Relaxed crystal structures

Li2BiNi3O8 (R-3), relaxed in r2SCAN+U:
{"group": "R-3", "cell": {"a": 5.831, "c": 15.202}, "sites": [["Li", "6c", 0, 0, 0.3774], ["Bi", "3a", 0, 0, 0], ["Ni", "9d", 0.5, 0, 0.5], ["O", "6c", 0, 0, 0.2262], ["O", "18f", 0.0188, 0.481, 0.7566]]}

Li2BiNi3O8 (P4332), relaxed in r2SCAN+U:
{"group": "P4_332", "cell": {"a": 8.378}, "sites": [["Li", "8c", 0.9998, 0.9998, 0.9998], ["Bi", "4b", 0.625, 0.625, 0.625], ["Ni", "12d", 0.125, 0.3834, 0.8666], ["O", "8c", 0.3872, 0.3872, 0.3872], ["O", "24e", 0.1547, 0.8681, 0.1237]]}

Li2BiCo3O8 (P4332), no spin, relaxed in r2SCAN+U:
{"group": "P4_332", "cell": {"a": 8.266}, "sites": [["Li", "8c", 0.9971, 0.9971, 0.9971], ["Bi", "4b", 0.625, 0.625, 0.625], ["Co", "12d", 0.125, 0.3887, 0.8613], ["O", "8c", 0.3831, 0.3831, 0.3831], ["O", "24e", 0.1545, 0.8566, 0.119]]}
